Relaxed surfaces of Mg32Se25TeS6 (P-6m2)

Miller indices refer to the conventional cell with roughly a = 15.3 Å, c = 6.4 Å. A slab's termination, or an adsorbate's site, needn't be the most stable one. Unless it was free, the lattice is the bulk crystal's, which may come from another functional.

A (11-21) slab (96 Mg, 18 S, 75 Se and 3 Te atoms), relaxed in r2SCAN with the first 64 atoms held:
192
Lattice="16.5698 0 0 -4.5963 15.9196 0 0 0 27.862" pbc="T T F"
Se 7.055 0.193 12.086
Mg 1.168 1.511 12.09
Mg 9.464 1.49 12.066
Se 11.822 2.839 12.086
Se 1.773 4.134 12.107
Mg 4.14 5.511 12.082
Mg 12.43 5.508 12.076
Se 6.529 6.847 12.068
Se 12.995 8.187 12.087
Mg 7.162 9.48 12.08
Mg -1.253 9.607 12.12
Se 1.23 10.845 12.06
Se 7.754 12.142 12.078
Mg 1.843 13.463 12.081
Mg 10.127 13.465 12.076
Se -4.064 14.793 12.082
Mg 3.712 10.314 13.18
S 3.517 1.015 13.313
Mg 5.862 2.325 13.317
Mg 14.177 2.336 13.327
Se 8.285 3.672 13.306
Se 14.797 4.956 13.339
Mg 8.907 6.373 13.294
Se 3.023 7.629 13.306
S 9.514 8.989 13.298
Mg 11.867 10.302 13.313
S -2.336 11.66 13.306
Se 4.261 12.979 13.272
Mg -1.688 14.311 13.299
Mg 6.606 14.301 13.284
Se 8.982 15.61 13.306
Mg 0.635 6.222 13.431
Se 10.067 0.504 14.525
Se 0 1.832 14.533
Mg 2.393 3.139 14.531
Mg 10.708 3.144 14.545
Se 4.747 4.478 14.543
Se 11.286 5.818 14.525
Mg 5.368 7.144 14.529
Mg 13.661 7.145 14.53
Se 6.034 9.8 14.504
Mg 8.387 11.108 14.521
Mg -0.063 11.189 14.491
Se 10.744 12.451 14.529
Se 0.657 13.814 14.524
Mg 3.075 15.1 14.535
Mg 11.361 15.105 14.535
Se -0.564 8.461 14.551
Mg 4.133 0.02 15.739
Mg 12.437 0.023 15.744
Mg 10.122 7.989 15.715
Se 12.5 9.303 15.749
Mg 4.981 12.002 15.709
S 7.254 13.277 15.729
Se 6.503 1.33 15.762
S 13.053 2.645 15.756
Mg 7.106 3.979 15.796
Mg 15.401 3.964 15.768
S 1.23 5.267 15.782
Se 7.742 6.639 15.756
Mg 1.824 7.804 15.802
Te 2.459 10.613 15.756
Mg 13.101 11.943 15.772
Se -2.836 14.595 15.756
Se -1.423 7.766 7.001
Se 16.089 0.822 7.078
Se 4.024 3.725 7.061
Se 10.699 4.88 7.061
Se 5.544 8.79 7.075
Se 10.031 11.653 7.08
Se 0.13 12.827 7.076
Se 4.663 15.658 7.079
Mg 10.073 2.196 7.396
Mg 1.639 2.322 7.396
Mg 4.924 6.135 7.443
Mg 12.789 6.382 7.448
Mg -0.514 10.193 7.374
Mg 7.65 10.29 7.398
Mg 2.277 14.297 7.419
Mg 10.898 14.091 7.469
Se 0.464 4.39 8.337
Mg 0.773 7.046 8.274
Se 1.847 9.633 8.27
Se 6.471 12.371 8.348
Se 5.73 0.434 8.397
Se 12.4 1.658 8.355
Mg 14.849 2.671 8.509
Mg 6.152 3.065 8.471
S 7.093 5.646 8.494
Mg 9.423 6.688 8.48
S 11.726 8.353 8.494
Mg 4.297 10.666 8.479
Mg 12.108 10.885 8.483
S -3.512 13.657 8.525
Mg -1.178 14.65 8.47
Mg 6.782 15.018 8.518
Se 2.368 1.186 9.619
Se 8.755 2.602 9.592
Mg 11.293 3.88 9.561
Mg 2.908 3.981 9.56
Se 13.634 5.129 9.591
Se 3.512 6.592 9.576
Mg 6.011 7.837 9.6
Mg 14.053 8.006 9.55
Se 8.372 9.116 9.599
Se -1.887 10.601 9.556
Mg 0.724 11.839 9.564
Mg 8.9 11.933 9.573
Se 3.09 13.099 9.587
Se 9.45 14.548 9.604
Mg 11.994 15.826 9.604
Mg 3.616 15.881 9.596
Mg 12.91 0.718 10.843
Mg 7.617 4.698 10.847
Mg 2.461 8.735 10.771
Mg 5.415 12.626 10.822
Mg -2.978 12.671 10.846
Mg 4.659 0.663 10.894
S 15.366 1.972 10.893
Se 5.241 3.371 10.906
Mg -0.612 4.49 10.867
Se 10.065 5.974 10.9
Te -0.043 7.354 10.892
Mg 10.653 8.613 10.878
S 4.817 9.974 10.859
Se 11.231 11.326 10.905
Se -0.529 13.936 10.902
S 5.961 15.323 10.884
Se 3.036 2.13 16.949
Se 9.5 3.505 16.947
Se 14.313 6.096 16.941
Se 9.001 10.115 16.943
Se 10.189 15.458 16.928
Mg 0.663 0.804 16.99
Mg 8.87 0.862 17.015
Mg 3.653 4.814 17.028
Mg 11.962 4.761 16.983
Se 4.208 7.454 16.98
Mg -1.722 8.829 17
Mg 6.636 8.774 17.023
Se -1.13 11.502 16.97
Mg 9.599 12.809 17.004
Se 3.748 14.091 16.967
Mg 1.256 12.87 17.063
S 11.898 12.233 18.139
Se 11.225 0.378 18.209
Mg 5.416 1.502 18.239
Mg 13.547 1.705 18.186
Se -0.446 2.906 18.205
S 5.937 4.274 18.163
Mg 0.14 5.509 18.198
Se 10.799 6.894 18.196
Se 0.579 8.263 18.243
Mg 11.359 9.521 18.219
Mg 6.186 13.539 18.198
S 0.249 14.893 18.225
Mg 8.168 5.594 18.263
Mg 2.904 9.532 18.337
Se 5.573 10.906 18.304
Mg -2.473 13.523 18.26
Mg 2.196 2.439 19.401
Mg 10.007 2.811 19.408
Mg 13.555 6.423 19.418
Mg 8.117 10.464 19.4
Mg -0.601 10.757 19.427
Mg 2.794 14.416 19.398
Mg 10.674 14.872 19.417
Se 7.831 1.117 19.49
Se 12.452 3.883 19.501
Se 2.592 5.064 19.519
Mg 4.677 6.837 19.459
Se 7.113 7.815 19.511
Se 13.807 9.066 19.507
Se 1.824 11.815 19.545
Se 8.611 13.105 19.493
Se -3.433 15.779 19.477
Mg 6.625 3.237 20.312
Mg 12.574 11.206 20.308
Mg -1.044 15.226 20.307
Mg 14.795 3.337 20.379
Mg 1.335 7.113 20.418
Mg 9.485 7.309 20.371
Mg 7.486 15.236 20.418
Mg 4.138 11.144 20.49
S 14.082 0.786 20.588
S -0.913 5.695 20.592
Se 4.333 1.766 20.738
S 3.391 8.614 20.66
Se 10.276 9.784 20.732
Se -1.853 12.645 20.743
Se 8.752 4.674 20.76
Te 5.018 13.77 21.079

A (11-20) slab (64 Mg, 12 S, 50 Se and 2 Te atoms), relaxed in r2SCAN with the first 80 atoms held:
128
Lattice="6.3833 0 0 0 26.4847 0 0 0 33.3695" pbc="T T F"
Mg 1.59 0 12.862
Mg 4.793 0 12.862
Se 3.192 2.204 12.862
S 0 4.401 12.862
Mg 1.577 6.575 12.862
Mg 4.806 6.575 12.862
Se 3.192 8.828 12.862
Se 0 11.045 12.862
Mg 1.598 13.247 12.862
Mg 4.785 13.247 12.862
Se 3.192 15.412 12.862
Te 0 17.656 12.862
Mg 1.647 20.019 12.862
Mg 4.736 20.019 12.862
S 3.192 22.118 12.862
Se 0 24.282 12.862
Mg 1.59 3.317 14.747
Mg 4.794 3.317 14.747
Se 0 1.101 14.77
Se 3.192 5.5 14.765
Se 0 7.72 14.782
Mg 1.577 9.955 14.814
Mg 4.806 9.955 14.814
Se 3.192 12.14 14.793
Se 0 14.31 14.815
Se 3.192 18.778 14.805
Se 0 21.021 14.784
Mg 1.59 23.194 14.792
Mg 4.794 23.194 14.792
Se 3.192 25.382 14.771
Mg 1.647 16.475 14.908
Mg 4.736 16.475 14.908
S 3.192 2.183 16.644
Se 0 4.396 16.633
Mg 1.598 6.619 16.689
Mg 4.785 6.619 16.689
Se 3.192 8.845 16.695
S 0 11.042 16.696
Mg 1.59 13.217 16.693
Mg 4.794 13.217 16.693
S 3.192 15.426 16.726
Se 0 17.639 16.736
Mg 1.598 19.861 16.681
Mg 4.785 19.861 16.681
Se 3.192 22.087 16.674
S 0 24.284 16.673
Mg 1.59 26.459 16.677
Mg 4.794 26.459 16.677
Mg 1.647 3.233 18.462
Mg 4.736 3.233 18.462
Se 0 1.068 18.555
Se 3.192 5.536 18.564
Se 0 7.778 18.586
Mg 1.59 9.951 18.578
Mg 4.794 9.951 18.578
Se 3.192 12.14 18.598
Se 0 14.344 18.6
Mg 1.59 16.559 18.622
Mg 4.794 16.559 18.622
Se 3.192 18.743 18.605
Se 0 20.962 18.587
Mg 1.577 23.197 18.556
Mg 4.806 23.197 18.556
Se 3.192 25.382 18.577
Mg 1.598 0.004 20.507
Mg 4.785 0.004 20.507
Se 3.192 2.17 20.507
Te 0 4.414 20.507
Mg 1.647 6.776 20.507
Mg 4.736 6.776 20.507
S 3.192 8.876 20.507
Se 0 11.039 20.507
Mg 1.59 13.242 20.507
Mg 4.793 13.242 20.507
Se 3.192 15.447 20.507
S 0 17.643 20.507
Mg 1.577 19.817 20.507
Mg 4.806 19.817 20.507
Se 3.192 22.071 20.507
Se 0 24.288 20.507
Se 0 1.275 7.096
Se 3.192 5.194 7.081
Mg 1.627 3.21 7.65
Mg 4.756 3.21 7.65
Se 3.192 8.775 8.895
Mg 1.755 6.641 9.101
Mg 4.628 6.641 9.101
S 0 24.455 9.114
Mg 1.437 26.468 9.142
Mg 4.946 26.468 9.142
S 3.192 1.988 9.163
Se 0 4.56 9.162
Se 0 7.819 10.807
Se 0 21.049 10.841
Se 3.192 25.265 10.81
Se 3.192 12.123 10.86
Se 0 1.192 11.031
Se 3.192 5.448 11.013
Mg 1.758 9.953 10.983
Mg 4.625 9.953 10.983
Mg 1.434 23.196 10.963
Mg 4.95 23.196 10.963
Mg 1.572 3.34 11.108
Mg 4.811 3.34 11.108
Se 0 14.434 22.339
Mg 1.572 16.582 22.261
Mg 4.811 16.582 22.261
Mg 1.434 9.953 22.406
Mg 4.95 9.953 22.406
Se 3.192 18.69 22.356
Mg 1.758 23.195 22.387
Mg 4.625 23.195 22.387
Se 0 7.806 22.528
Se 3.192 25.365 22.51
Se 3.192 12.022 22.559
Se 0 21.061 22.562
Mg 1.437 13.225 24.228
Mg 4.946 13.225 24.228
S 3.192 15.23 24.207
Se 0 17.803 24.208
S 0 11.213 24.255
Mg 1.755 19.883 24.269
Mg 4.628 19.883 24.269
Se 3.192 22.018 24.474
Mg 1.627 16.452 25.72
Mg 4.756 16.452 25.72
Se 0 14.517 26.274
Se 3.192 18.437 26.289

A (11-21) slab (96 Mg, 18 S, 75 Se and 3 Te atoms), relaxed in r2SCAN with the first 64 atoms held:
192
Lattice="16.5698 0 0 -4.5963 15.9196 0 0 0 27.96" pbc="T T F"
Mg 3.712 10.314 12.06
S 3.517 1.015 12.193
Mg 5.862 2.325 12.197
Mg 14.177 2.336 12.207
Se 8.285 3.672 12.186
Se 14.797 4.956 12.219
Mg 8.907 6.373 12.174
Se 3.023 7.629 12.186
S 9.514 8.989 12.178
Mg 11.867 10.302 12.193
S -2.336 11.66 12.186
Se 4.261 12.979 12.153
Mg -1.688 14.311 12.179
Mg 6.606 14.301 12.164
Se 8.982 15.61 12.186
Mg 0.635 6.222 12.311
Se 10.067 0.504 13.405
Se 0 1.832 13.413
Mg 2.393 3.139 13.411
Mg 10.708 3.144 13.425
Se 4.747 4.478 13.423
Se 11.286 5.818 13.405
Mg 5.368 7.144 13.409
Mg 13.661 7.145 13.41
Se -0.564 8.461 13.431
Se 6.034 9.8 13.384
Mg 8.387 11.108 13.401
Mg -0.063 11.189 13.371
Se 10.744 12.451 13.409
Se 0.657 13.814 13.404
Mg 3.075 15.1 13.415
Mg 11.361 15.105 13.415
Mg 4.133 0.02 14.619
Mg 12.437 0.023 14.624
Se 6.503 1.33 14.642
S 13.053 2.645 14.636
Mg 15.401 3.964 14.648
Se 7.742 6.639 14.636
Mg 10.122 7.989 14.595
Se 12.5 9.303 14.629
Te 2.459 10.613 14.636
Mg 4.981 12.002 14.589
S 7.254 13.277 14.609
Se -2.836 14.595 14.636
Mg 7.106 3.979 14.676
S 1.23 5.267 14.662
Mg 1.824 7.804 14.682
Mg 13.101 11.943 14.652
Mg 11.923 4.76 15.846
Se 8.988 10.116 15.848
Se 3.689 14.115 15.84
Mg 0.613 0.815 15.856
Mg 8.899 0.813 15.861
Se 2.991 2.143 15.862
Se 9.514 3.462 15.866
Mg 3.628 4.78 15.87
Se 14.282 6.108 15.866
Se 4.232 7.404 15.887
Mg -1.681 8.777 15.856
Mg 6.599 8.781 15.862
Se -1.116 11.456 15.867
Mg 9.621 12.75 15.86
Mg 1.206 12.877 15.9
Se 10.213 15.411 15.858
Se 2.062 9.637 7.119
Se 5.637 0.603 7.179
Se 12.564 1.628 7.191
Se 0.474 4.455 7.169
Se 6.435 12.527 7.202
S 7.382 5.582 7.325
S -3.321 13.56 7.342
Mg 1.368 6.942 7.398
S 11.64 8.577 7.362
Mg 6.573 3.053 7.523
Mg 14.71 3.053 7.602
Mg 9.409 7.116 7.554
Mg 12.502 10.955 7.563
Mg 4.163 11.081 7.615
Mg -1.3 15.026 7.553
Mg 7.196 14.983 7.642
Se 8.9 2.411 8.419
Se 13.476 5.182 8.427
Se 3.674 6.435 8.388
Se 8.155 9.191 8.412
Se -1.728 10.465 8.433
Se 2.933 13.209 8.435
Se 2.14 1.209 8.457
Mg 11.332 3.516 8.524
Mg 2.61 3.83 8.542
Mg 6.122 7.377 8.478
Mg 13.731 7.848 8.511
Mg 0.752 11.45 8.511
Se 9.588 14.428 8.46
Mg 12.033 15.367 8.518
Mg 3.17 15.831 8.507
Mg 8.57 11.837 8.551
Mg 2.638 8.691 9.615
Mg 13.134 0.736 9.705
Se 5.201 3.401 9.705
Mg -0.634 4.613 9.747
Mg 7.823 4.657 9.709
Se 10.145 5.971 9.736
Te -0.085 7.399 9.675
Se 11.18 11.379 9.732
Mg -2.799 12.627 9.72
Mg 5.364 12.856 9.687
Se -0.464 13.934 9.735
Mg 4.569 0.777 9.754
S 15.387 2.027 9.789
Mg 10.583 8.762 9.765
S 4.834 10.006 9.758
S 5.999 15.351 9.779
Mg 1.142 1.469 10.943
Mg 9.431 1.462 10.909
Mg 12.466 5.448 10.936
Mg 4.107 5.524 10.933
Mg 7.136 9.446 10.913
Mg 1.88 13.412 10.925
Mg 10.074 13.485 10.942
Se 7.013 0.208 10.993
Se 11.838 2.801 10.993
Se 1.748 4.147 11.007
Se 6.553 6.802 10.98
Se 12.973 8.19 11.003
Mg -1.297 9.623 10.978
Se 1.252 10.798 10.97
Se 7.715 12.145 10.991
Se -4.044 14.754 11.008
Se -0.492 2.958 17.038
S 5.945 4.308 17.042
Se 10.795 6.929 17.03
S 11.948 12.299 17.039
Mg 6.125 13.625 17.034
Se 11.271 0.356 17.056
Mg 13.705 1.643 17.067
Mg 5.336 1.695 17.094
Mg 8.39 5.602 17.101
Mg 0.054 5.658 17.1
Se 0.673 8.283 17.071
Mg 11.352 9.704 17.083
Se 5.514 10.908 17.061
Mg -2.203 13.563 17.1
S 0.173 14.913 17.058
Mg 3.14 9.518 17.186
Se 12.594 3.718 18.35
Mg 13.179 6.336 18.348
Mg 4.771 6.391 18.327
Se 7.267 7.684 18.318
Se 13.675 9.135 18.327
Se 8.406 13.077 18.278
Mg 10.716 14.382 18.33
Se -3.315 15.664 18.34
Se 7.651 1.213 18.352
Mg 1.839 2.364 18.372
Mg 10.029 2.475 18.376
Se 2.371 5.167 18.352
Mg 7.849 10.306 18.361
Mg -0.542 10.403 18.384
Se 1.987 11.684 18.385
Mg 2.482 14.354 18.375
S 14.259 0.679 19.42
Mg 6.472 3.628 19.402
Mg 12.451 11.602 19.416
Mg -0.695 15.209 19.415
Mg 15.183 3.386 19.461
S -1.018 5.911 19.45
Mg 9.971 7.251 19.483
Mg 1.288 7.559 19.489
S 3.676 8.579 19.496
Mg 4.604 11.036 19.527
Mg 7.34 15.679 19.537
Se 4.27 1.927 19.565
Se 8.908 4.693 19.584
Se 10.302 9.886 19.573
Se -1.677 12.614 19.578
Te 5.094 13.814 19.849
Mg 16.411 0.199 20.482
Mg 3.104 3.986 20.541
Mg 11.241 4.15 20.549
Mg -2.064 7.891 20.478
Mg 5.894 8.064 20.501
Mg 9.098 11.953 20.518
Mg 8.353 0.14 20.602
Mg 0.654 12.118 20.55
Se 11.209 13.467 20.847
Se 10.577 1.577 20.896
Se 0.713 2.634 20.863
Se 5.24 5.458 20.858
Se 12.122 6.573 20.872
Se 0.024 9.394 20.88
Se 6.786 10.457 20.897
Se 1.396 14.605 20.87

A (10-10) slab (32 Mg, 6 S, 25 Se and 1 Te atoms), relaxed in r2SCAN with the first 24 atoms held:
64
Lattice="6.3833 0 0 0 15.2909 0 0 0 26.4763" pbc="T T F"
Mg 1.59 1.93 11.611
Mg 4.794 1.93 11.611
Mg 1.577 5.694 11.615
Mg 4.806 5.694 11.615
Mg 1.577 9.597 11.615
Mg 4.806 9.597 11.615
Mg 1.59 13.361 11.611
Mg 4.794 13.361 11.611
Se 0 0 12.699
S 0 3.811 12.702
Se 0 7.645 12.705
S 0 11.48 12.702
Se 3.192 1.909 13.8
Se 3.192 5.715 13.8
Se 3.192 9.576 13.8
Se 3.192 13.382 13.8
Mg 1.59 0 14.902
Mg 4.793 0 14.902
Mg 1.59 3.815 14.876
Mg 4.794 3.815 14.876
Mg 1.598 7.645 14.907
Mg 4.785 7.645 14.907
Mg 1.59 11.476 14.876
Mg 4.794 11.476 14.876
Se 3.192 1.891 7.223
Se 3.192 5.735 7.163
Se 3.192 9.556 7.163
Se 3.192 13.4 7.223
Mg 1.758 3.822 8.326
Mg 4.625 3.822 8.326
Mg 1.758 11.469 8.326
Mg 4.625 11.469 8.326
Mg 1.761 7.645 8.35
Mg 4.623 7.645 8.35
Mg 1.777 0 8.477
Mg 4.607 0 8.477
Se 0 1.914 9.31
Se 0 5.721 9.266
Se 0 9.57 9.266
Se 0 13.377 9.31
S 3.192 0 10.644
Se 3.192 3.815 10.597
Se 3.192 7.645 10.611
Se 3.192 11.476 10.597
Se 0 1.922 15.882
Se 0 5.706 15.904
Se 0 9.585 15.904
Se 0 13.369 15.882
Se 3.192 0 17.237
S 3.192 3.793 17.229
Se 3.192 7.645 17.186
S 3.192 11.498 17.229
Mg 1.435 1.886 18.143
Mg 4.948 1.886 18.143
Mg 1.478 5.603 18.127
Mg 4.906 5.603 18.127
Mg 1.478 9.688 18.127
Mg 4.906 9.688 18.127
Mg 1.435 13.405 18.143
Mg 4.948 13.405 18.143
S 0 0 19.081
Se 0 3.734 19.33
Se 0 11.557 19.33
Te 0 7.645 19.569

A (20-21) slab (96 Mg, 18 S, 75 Se and 3 Te atoms), relaxed in r2SCAN with the first 64 atoms held:
192
Lattice="15.2909 0 0 7.6455 18.3942 0 0 0 26.6322" pbc="T T F"
Se 1.922 3.934 11.817
Se 13.369 3.934 11.817
Se 5.725 3.976 11.777
Se 9.566 3.976 11.777
Se 5.738 13.171 11.779
Se 9.553 13.171 11.779
Se 13.338 13.195 11.755
Se 17.244 13.195 11.755
Mg 7.645 5.895 12.117
Mg 13.245 10.493 12.072
Mg 17.337 10.493 12.072
Mg 11.46 15.086 12.141
Mg 19.121 15.086 12.141
Mg 1.93 1.266 12.181
Mg 5.694 1.272 12.193
Mg 9.597 1.272 12.193
Mg 13.361 1.266 12.181
Mg 3.819 5.877 12.163
Mg 11.472 5.877 12.163
Mg 5.76 10.473 12.172
Mg 9.531 10.473 12.172
Mg 7.645 15.068 12.159
Mg 15.291 15.07 12.168
Mg 15.291 5.798 12.308
Se 5.743 7.789 12.534
Se 9.548 7.789 12.534
Se 9.555 16.972 12.547
Se 13.36 16.973 12.547
Se 17.222 16.973 12.547
Se 21.027 16.972 12.547
Se 13.348 7.763 12.559
Se 17.234 7.763 12.559
S 3.811 1.584 14.083
Se 7.645 1.582 14.085
S 11.48 1.584 14.083
Se 15.291 1.586 14.081
S 7.645 10.795 14.069
Se 11.417 10.799 14.066
Te 15.291 10.786 14.078
Se 19.165 10.799 14.066
Mg 7.645 8.136 14.442
Mg 13.245 12.78 14.444
Mg 17.337 12.78 14.444
Mg 11.46 17.309 14.448
Mg 19.121 17.309 14.448
Mg 1.93 3.473 14.47
Mg 5.694 3.461 14.463
Mg 9.597 3.461 14.463
Mg 13.361 3.473 14.47
Mg 15.291 7.942 14.531
Mg 3.819 8.09 14.458
Mg 11.472 8.09 14.458
Mg 5.76 12.679 14.461
Mg 9.531 12.679 14.461
Mg 7.645 17.29 14.465
Mg 15.291 17.282 14.463
Se 7.645 5.393 14.844
Se 7.645 14.592 14.842
S 11.427 14.607 14.827
Se 15.291 14.617 14.818
S 19.155 14.607 14.827
Se 3.812 5.381 14.855
Se 11.479 5.381 14.855
S 15.291 5.359 14.877
Se 13.321 8.705 7.103
Se 17.261 8.705 7.103
Se 5.751 8.655 7.188
Se 9.54 8.655 7.188
Se 9.557 17.818 7.186
Se 13.356 17.85 7.182
Se 17.226 17.85 7.182
Se 21.024 17.818 7.186
Mg 3.792 1.186 7.612
Mg 11.499 1.186 7.612
Mg 15.291 10.348 7.594
Mg 7.645 10.382 7.618
Mg 15.291 1.121 7.708
Mg 7.645 1.161 7.656
Mg 13.256 6.034 7.705
Mg 17.326 6.034 7.705
Mg 11.433 10.417 7.673
Mg 19.148 10.417 7.673
Se 1.941 3.33 7.792
Se 13.35 3.33 7.792
Se 5.758 3.41 7.793
Se 9.533 3.41 7.793
Se 5.728 12.587 7.804
Se 9.563 12.587 7.804
Se 13.353 12.603 7.797
Se 17.229 12.603 7.797
Mg 5.839 6.044 7.89
Mg 9.452 6.044 7.89
Mg 9.624 15.235 7.892
Mg 13.306 15.238 7.888
Mg 17.275 15.238 7.888
Mg 20.958 15.235 7.892
Se 3.86 6.373 9.499
S 7.645 6.367 9.54
Se 11.431 6.373 9.499
Te 15.291 6.355 9.493
Se 7.645 15.559 9.529
S 11.458 15.553 9.527
Se 15.291 15.564 9.523
S 19.124 15.553 9.527
Mg 15.291 12.833 9.731
Mg 15.291 3.479 9.832
Mg 3.844 3.629 9.757
Mg 11.447 3.629 9.757
Mg 7.645 3.659 9.768
Mg 5.731 8.376 9.83
Mg 9.56 8.376 9.83
Mg 13.267 8.438 9.762
Mg 17.315 8.438 9.762
Mg 7.645 12.836 9.768
Mg 11.464 12.837 9.782
Mg 19.118 12.837 9.782
Mg 13.344 17.543 9.831
Mg 17.238 17.543 9.831
Mg 9.537 17.568 9.834
Mg 21.045 17.568 9.834
Se 15.291 10.213 10.243
S 15.291 0.95 10.291
Se 3.808 0.99 10.29
Se 7.645 0.993 10.303
Se 11.483 0.99 10.29
Se 7.645 10.2 10.284
S 11.433 10.198 10.258
S 19.149 10.198 10.258
Se 5.731 8.378 16.349
Se 9.56 8.378 16.349
Se 9.559 17.573 16.327
Se 21.022 17.573 16.327
Se 13.364 8.326 16.382
Se 17.218 8.326 16.382
Se 13.367 17.579 16.351
Se 17.214 17.579 16.351
Mg 3.821 1.045 16.737
Mg 11.47 1.045 16.737
Mg 7.645 1.023 16.821
Mg 15.291 0.99 16.818
Mg 7.645 10.247 16.756
Mg 11.479 10.196 16.841
Mg 19.103 10.196 16.841
Mg 13.247 14.951 16.812
Mg 17.335 14.951 16.812
Mg 5.691 5.733 16.877
Mg 9.6 5.733 16.877
Mg 13.348 5.702 16.884
Mg 17.234 5.702 16.884
Mg 15.291 10.134 16.86
Mg 9.519 14.93 16.863
Mg 21.063 14.93 16.863
Se 1.885 2.988 17.113
Se 5.747 3.001 17.101
Se 9.544 3.001 17.101
Se 13.406 2.988 17.113
Se 5.715 12.184 17.097
Se 9.576 12.184 17.097
Se 13.355 12.213 17.152
Se 17.227 12.213 17.152
S 7.645 15.116 18.637
S 3.823 5.872 18.691
S 11.468 5.872 18.691
Mg 7.645 12.637 18.747
Mg 15.291 3.305 18.844
Mg 3.827 3.35 18.769
Mg 7.645 3.376 18.818
Mg 11.464 3.35 18.769
Mg 11.45 12.539 18.839
Mg 19.132 12.539 18.839
Se 11.379 15.205 18.837
Se 19.203 15.205 18.837
Se 7.645 6.021 18.886
Se 15.291 5.973 18.895
Mg 15.291 12.354 18.88
Mg 5.763 8.206 19.007
Mg 9.528 8.206 19.007
Mg 13.427 8.187 19.019
Mg 17.154 8.187 19.019
Mg 9.641 17.443 18.974
Mg 20.941 17.443 18.974
Mg 13.313 17.537 19.032
Mg 17.269 17.537 19.032
Te 15.291 15.204 19.106
S 3.803 0.755 19.275
S 11.488 0.755 19.275
S 15.291 9.839 19.343
Se 7.645 9.967 19.441
Se 15.291 0.66 19.494
Se 7.645 0.804 19.508
Se 11.489 9.859 19.51
Se 19.093 9.859 19.51
